Relaxed structures: Fm-3m NiSi2(111) on P63/mmc NiSb(0001)

1 cell of NiSi2(111) on 1 of NiSb(0001), with [01-1] along [11-20]; the film is strained by +3.0% and +3.0% in the plane and −1.7% along its normal. The learned potential PET-MAD placed the film on the substrate, for up to three pairs of terminations. DFT then relaxed up to 6 Å on each side of the interface, with the rest of the substrate held and the rest of the film rigid, and the same atoms of each slab alone.

The interface (9 Ni, 5 Sb and 8 Si atoms), relaxed in r2SCAN+rVV10:
22
Lattice="3.9148 0 0 -1.9574 3.3903 0 0 0 38.4" pbc="T T F"
Sb 1.958 1.128 7.548
Ni -1.956 3.389 8.766
Sb 0.002 2.261 9.96
Ni 1.956 3.389 11.306
Sb 1.957 1.13 12.552
Ni 0 0 13.827
Sb 0.004 2.253 15.106
Ni 1.958 3.385 16.353
Sb 1.981 1.14 17.681
Ni 0.058 0.02 18.846
Si -0.242 2.128 20.179
Ni 1.681 3.241 21.172
Si 1.704 0.992 21.812
Si 1.71 3.278 23.402
Ni 1.709 1.023 24.175
Si -0.25 2.154 24.876
Si 1.683 1.028 26.488
Ni -0.275 2.157 27.191
Si 1.683 3.287 27.936
Si -0.279 2.158 29.551
Ni 1.678 3.288 30.216
Si 1.679 1.027 30.939

The strained slab of Fm-3m NiSi2(111) alone (4 Ni and 8 Si atoms), relaxed in r2SCAN+rVV10:
12
Lattice="3.9148 0 0 -1.9574 3.3903 0 0 0 24" pbc="T T F"
Si -0.219 2.121 6.763
Ni 1.739 3.252 7.454
Si 1.74 0.991 8.108
Si 1.73 3.257 9.728
Ni 1.724 1 10.463
Si -0.235 2.131 11.203
Si 1.704 1.012 12.801
Ni -0.253 2.142 13.505
Si 1.704 3.271 14.25
Si -0.258 2.142 15.865
Ni 1.699 3.272 16.53
Si 1.701 1.011 17.253
